Relaxed structures: amorphous Ti54N38Mo8

A learned potential made each cell by melting and quenching, and DFT then relaxed it at 0 K.

A cell of the glass, with its volume free (8 Mo, 38 N and 54 Ti atoms), relaxed in r2SCAN:
100
Lattice="10.6468 0 0 0 10.6468 0 0 0 10.6468" pbc="T T T"
N 5.178 9.933 0.026
Ti 5.139 3.306 0.083
N 2.278 0.01 0.357
N 4.208 5.097 0.567
Ti 9.091 7.707 0.835
Mo 8.151 2.253 0.914
N 1.443 5.069 0.882
N 9.465 5.747 0.856
Ti 0.367 0.971 1.091
Ti 10.484 3.834 1.063
Ti 3.122 6.74 1.142
Ti 6.377 8.619 1.058
Ti 1.037 8.891 1.06
Ti 8.534 10.37 1.205
Ti 3.725 9.447 1.35
Ti 5.74 0.785 1.485
Ti 5.827 6.063 1.516
Ti 3.054 1.507 1.648
N 1.402 2.554 1.642
N 4.722 2.539 2.039
N 7.41 7.162 2.266
N 9.212 1.216 2.404
Ti 3.776 4.288 2.405
N 4.697 7.852 2.371
N 6.903 9.976 2.482
Mo 6.556 3.513 2.567
Ti 0.844 6.059 2.639
Ti 8.652 5.621 2.718
N 0.884 10.201 2.663
N 4.055 0.11 2.835
N 10.388 4.331 3.021
N 2.761 5.967 3.003
N 5.359 5.12 3.222
Ti 8.149 8.623 3.43
Ti 9.044 2.951 3.486
Ti 1.169 2.822 3.589
Ti 7.438 0.872 3.656
Mo 0.182 8.409 3.674
Ti 10.148 0.3 3.907
Ti 4.687 1.67 4.049
Ti 3.275 7.607 3.973
Ti 5.408 9.583 3.957
Ti 6.204 6.722 4.091
Ti 2.33 10.43 4.059
N 7.14 2.939 4.413
Mo 2.62 4.922 4.783
Ti 10.479 4.939 4.973
N 6.133 0.427 5.12
N 1.025 0.95 5.141
Ti 5.136 4.236 5.073
N 7.109 8.401 5.066
N 1.827 8.749 5.059
Ti 7.881 4.511 5.393
N 1.242 3.602 5.572
Ti 9.004 7.429 5.756
Ti 2.665 2.143 5.879
N 6.105 5.869 5.871
Ti 1.293 7.105 6.025
Ti 6.771 2.149 6.191
N 4.727 2.393 6.158
Ti 10.56 2.218 6.298
Ti 0.417 9.864 6.415
Ti 7.626 9.915 6.402
Mo 5.778 7.974 6.619
Mo 3.207 9.068 6.636
N 10.308 5.892 6.693
Ti 3.951 6.197 6.679
Ti 4.957 0.378 6.875
N 7.957 3.542 7.14
Ti 1.47 4.675 7.409
N 9.069 8.753 7.418
Ti 6.756 5.282 7.629
N 6.902 0.827 7.73
Ti 4.265 3.52 7.869
N 0.325 0.345 8.112
Ti 10.143 7.205 8.145
N 0.336 3.121 8.182
Ti 9.412 4.378 8.172
N 3.425 10.406 8.212
N 3.244 5.313 8.402
Ti 1.862 1.881 8.456
Ti 7.214 2.588 8.813
N 8.419 6.072 8.791
Ti 7.43 7.786 8.815
Mo 2.294 7.158 8.916
Ti 4.516 8.726 9.048
N 5.996 4.176 9.142
Ti 9.582 9.685 9.175
Ti 1.722 9.83 9.179
Mo 9.949 1.666 9.412
Ti 4.93 5.917 9.48
Ti 6.778 10.546 9.458
N 3.419 2.625 9.653
Ti 4.002 0.715 9.832
N 0.326 8.265 9.797
N 8.84 3.356 9.93
Ti 2.629 4.424 10.138
N 7.984 9.059 10.346
Ti 7.834 4.966 10.447
Ti 0.479 6.277 10.454

A cell of the glass, with its volume free (8 Mo, 38 N and 54 Ti atoms), relaxed in r2SCAN:
100
Lattice="10.5811 0 0 0 10.5811 0 0 0 10.5811" pbc="T T T"
N 3.34 5.691 0.12
Ti 5.103 6.79 0.124
Ti 9.345 9.718 0.237
Ti 3.45 9.198 0.253
Ti 7.887 7.575 0.371
Ti 0.707 7.838 0.432
N 7.644 3.195 0.628
Ti 1.561 4.895 0.961
N 10.259 0.64 1.174
Ti 6.066 2.288 1.323
Ti 6.981 5.098 1.375
Ti 4.11 4.212 1.458
N 7.803 9.479 1.456
N 4.84 8.328 1.581
Ti 9.704 5.951 1.678
Ti 0.642 2.207 1.831
N 10.399 4.017 1.782
Ti 3.236 6.824 1.756
N 2.01 8.4 1.894
Ti 3.379 1.232 2.085
N 5.172 5.702 2.225
N 7.923 6.71 2.215
Ti 6.054 9.998 2.328
Ti 0.929 9.995 2.622
Ti 8.673 0.46 2.751
N 4.541 2.854 2.76
Ti 8.58 3.312 2.81
N 2.463 5.131 2.876
Ti 6.057 7.266 2.975
Ti 9.016 8.351 2.973
Ti 3.631 8.874 3.198
N 1.838 1.444 3.336
N 4.393 0.032 3.497
Ti 0.543 4.584 3.581
Ti 1.185 7.277 3.579
Mo 5.617 1.58 3.873
Ti 5.927 4.256 3.901
Ti 8.328 5.751 4.049
N 9.874 10.252 4.121
N 7.032 0.146 4.21
Ti 3.036 3.323 4.212
Mo 3.863 6.026 4.231
N 2.034 9.219 4.343
N 4.803 7.882 4.617
N 7.927 3.865 4.737
N 8.041 7.674 4.68
Ti 0.338 1.629 4.797
Ti 2.92 0.468 4.906
N 1.258 3.574 5.258
Ti 5.314 9.786 5.28
Ti 7.752 1.915 5.428
Ti 8.136 9.522 5.418
Ti 0.493 9.449 5.566
Ti 9.774 3.92 5.736
Ti 6.412 7.121 5.773
N 0.983 7.368 5.772
Ti 2.93 7.979 5.771
Mo 5.028 2.502 6.208
Ti 1.577 5.416 6.169
Ti 9.65 6.949 6.155
N 1.442 0.665 6.262
N 9.508 1.865 6.491
Mo 7.167 4.557 6.54
N 4.252 0.596 6.561
Mo 4.472 5.071 6.628
N 6.439 8.999 6.759
N 9.492 9.153 6.855
Ti 2.621 2.547 7.045
N 10.366 5.219 7.253
Ti 6.101 0.326 7.645
N 2.65 4.701 7.674
Ti 2.878 10.127 7.741
Mo 8.61 0.432 7.931
Ti 0.45 1.331 7.896
Ti 9.128 3.162 8.032
Ti 5.118 8.283 8.196
Mo 7.95 8.47 8.193
Ti 0.166 8.834 8.394
N 4.614 6.325 8.529
N 7.903 4.564 8.602
Ti 0.987 4.35 8.746
Ti 6.597 6.016 8.728
N 2.389 1.22 8.774
Ti 9.5 6.175 8.84
Ti 2.723 6.93 9.128
N 4.677 9.974 9.086
Ti 3.988 4.455 9.244
Ti 6.578 3.101 9.275
N 1.884 8.829 9.546
N 10.565 2.738 9.576
Ti 4.236 1.21 9.656
N 6.465 8.004 9.665
N 9.481 8.029 9.711
N 0.368 5.745 10.171
Ti 6.525 10.028 10.213
Ti 1.26 0.19 10.274
Mo 2.266 2.664 10.309
Ti 8.933 1.689 10.385
N 4.589 2.941 10.531
Ti 9.253 4.17 10.515

A cell of the glass, with its volume free (8 Mo, 38 N and 54 Ti atoms), relaxed in r2SCAN:
100
Lattice="10.6214 0 0 0 10.6214 0 0 0 10.6214" pbc="T T T"
N 1.996 1.004 0.017
Ti 0.376 5.168 0.09
N 7.958 6.869 0.057
Ti 3.839 7.295 0.154
Ti 6.228 5.759 0.272
Ti 0.817 10.109 0.374
Ti 8.785 0.165 0.494
Ti 5.942 0.849 0.483
N 2.258 8.632 0.475
Ti 0.383 2.33 0.607
Mo 8.053 3.043 0.901
Ti 3.106 4.692 0.99
N 5.62 7.506 1.046
N 9.843 8.984 1.107
Ti 3.281 1.798 1.322
N 7.122 9.982 1.314
Ti 8.711 5.64 1.535
Ti 0.678 7.547 1.483
N 4.278 10.594 1.492
N 9.935 3.798 1.638
N 1.5 5.671 1.701
Ti 8.142 8.231 1.82
N 0.03 0.787 1.914
N 7 4.719 1.866
Ti 5.466 3.449 2.128
Ti 5.548 9.163 2.246
Ti 2.778 9.254 2.439
Ti 5.545 6.408 2.78
N 4.147 4.936 2.862
Ti 7.29 0.89 2.993
Ti 0.56 4.563 3.018
Ti 10.251 9.793 3.033
Mo 2.726 6.488 3.149
Ti 9.718 2.073 3.217
N 4.205 7.942 3.218
N 1.132 8.198 3.314
Ti 4.522 0.832 3.386
Mo 1.602 1.15 3.562
Ti 7.69 4.077 3.721
Mo 2.945 3.52 3.771
N 6.038 10.192 3.998
N 2.999 10.328 4.135
N 8.902 0.479 4.192
Mo 7.758 6.94 4.15
Ti 10.353 7.092 4.384
Mo 5.414 3.029 4.63
N 9.224 3.417 4.82
Ti 4.757 8.813 4.96
Ti 7.794 9.566 5.031
Ti 1.68 8.97 5.068
N 2.263 2.183 5.321
Ti 1.849 5.535 5.533
Ti 5.145 5.551 5.545
Ti 10.422 0.302 5.638
Ti 0.509 3.096 5.649
Mo 5.84 0.769 5.769
Ti 3.28 0.571 5.96
Ti 8.401 1.953 6.12
Ti 8.531 5.007 6.109
N 0.873 7.211 6.139
N 3.244 9.139 6.416
Ti 3.284 3.484 6.508
N 6.257 9.276 6.512
Ti 7.139 7.474 6.849
N 8.904 10.166 6.772
N 3.588 5.548 6.923
Ti 10.082 8.448 7.007
N 10.466 1.718 7.057
N 6.593 5.565 7.072
Ti 2.76 7.367 7.1
Ti 6.222 3.535 7.19
N 1.273 4.239 7.158
N 6.725 1.58 7.401
N 8.396 3.681 7.684
Ti 0.109 5.916 7.699
N 8.929 6.945 7.823
Ti 4.718 9.188 7.841
Ti 1.786 9.912 7.765
Ti 7.243 10.333 8.025
N 3.217 0.463 8.207
N 4.159 3.213 8.28
Ti 5.079 6.124 8.314
Ti 4.992 1.31 8.386
Ti 10.276 3.184 8.423
Ti 9.788 0.313 8.509
Ti 2.645 4.915 8.764
Ti 8.006 5.462 8.885
N 0.295 9.267 8.906
Mo 7.655 2.352 9.114
Ti 2.519 2.166 9.227
Ti 1.506 7.737 9.397
N 5.517 10.219 9.431
N 8.31 9.604 9.473
Ti 9.403 7.97 9.817
N 9.485 1.869 9.987
Ti 5.082 3.425 10.035
N 1.383 3.667 9.952
N 4.294 5.406 10.051
Ti 6.602 8.604 10.162
Ti 3.547 10.135 10.266

A cell of the glass, with its volume free (8 Mo, 38 N and 54 Ti atoms), relaxed in r2SCAN:
100
Lattice="10.6769 0 0 0 10.6769 0 0 0 10.6769" pbc="T T T"
Ti 1.265 8.079 0.014
Ti 7.412 9.213 0.211
Ti 2.814 5.415 0.257
N 10.197 7.24 0.421
Ti 2.332 0.023 0.543
Mo 8.339 6.354 0.744
N 6.426 7.442 0.744
Ti 4.523 8.387 0.663
Ti 9.03 3.578 1.12
N 0.633 9.855 1.055
N 2.904 1.853 1.168
N 10.604 2.315 1.299
Mo 9.481 0.61 1.351
Mo 5.179 5.851 1.429
N 7.471 0.374 1.46
Ti 4.552 3.115 1.468
Ti 1.591 3.297 1.602
N 10.107 5.131 1.636
Ti 9.723 8.706 1.697
Ti 5.583 10.659 1.875
N 3.303 4.731 2.145
Ti 0.543 6.677 2.311
Ti 7.173 2.094 2.639
N 5.173 1.67 2.832
Mo 6.877 4.731 2.756
Ti 7.107 7.619 2.791
Ti 1.739 9.344 2.861
N 8.63 3.421 3.136
Ti 3.209 1.248 3.19
N 6.22 9.384 3.235
Ti 10.236 2.084 3.28
Ti 3.179 6.622 3.326
Ti 9.242 5.366 3.43
Ti 8.009 10.327 3.362
N 10.112 10.656 3.653
N 1.498 2.478 3.751
N 1.432 7.558 3.842
Ti 2.848 4.015 4.097
N 7.617 6.303 4.248
Ti 4.752 9.021 4.431
N 3.067 10.156 4.397
Ti 10.143 8.618 4.455
N 7.367 1.387 4.554
Ti 5.402 2.698 4.647
Ti 5.717 5.964 4.849
Ti 1.232 0.433 4.901
Ti 0.776 5.929 5.15
N 4.001 7.248 5.083
Ti 8.149 3.295 5.161
N 9.845 4.68 5.19
Ti 9.327 0.77 5.507
N 4.523 4.298 5.508
Ti 2.193 8.401 5.552
Ti 0.329 3.147 5.774
N 1.897 4.309 6.045
N 8.653 9.635 5.959
Ti 6.712 0.633 6.249
Ti 8.482 5.962 6.2
N 0.178 7.544 6.156
N 5.534 9.661 6.303
Ti 3.739 0.099 6.366
Ti 3.296 5.719 6.353
Ti 3.391 2.941 6.713
Ti 7.323 8.431 6.744
N 1.733 10.217 6.67
N 6.556 6.54 6.876
Mo 4.8 7.711 6.998
Ti 10.562 9.342 7.004
N 8.07 4.216 7.125
Ti 6.029 4.561 7.097
Ti 1.111 1.288 7.621
Ti 8.621 2.401 7.815
N 10.59 2.972 7.819
Ti 0.859 6.943 7.915
N 3.569 1.177 8.072
Ti 1.449 4.25 8.147
Mo 8.421 10.357 8.112
N 6.889 1.01 8.321
Ti 5.3 2.081 8.398
Ti 2.265 9.688 8.532
Ti 5.685 9.835 8.679
N 7.376 8.681 8.837
Ti 8.835 4.87 8.931
N 0.491 8.679 8.886
Mo 4.464 4.71 9.042
Mo 3.525 7.244 9.036
Ti 6.414 6.884 9.275
Ti 9.279 7.841 9.316
N 1.404 0.828 9.562
Ti 2.93 2.375 9.783
N 8.437 3.089 9.815
Ti 10.419 10.376 9.821
Ti 10.617 2.542 9.904
N 5.005 2.818 10.182
N 1.547 3.878 10.239
N 3.032 9.018 10.237
Ti 7.48 1.374 10.318
Ti 6.621 4.098 10.511
Ti 0.199 5.442 10.485
N 5.535 10.058 10.631
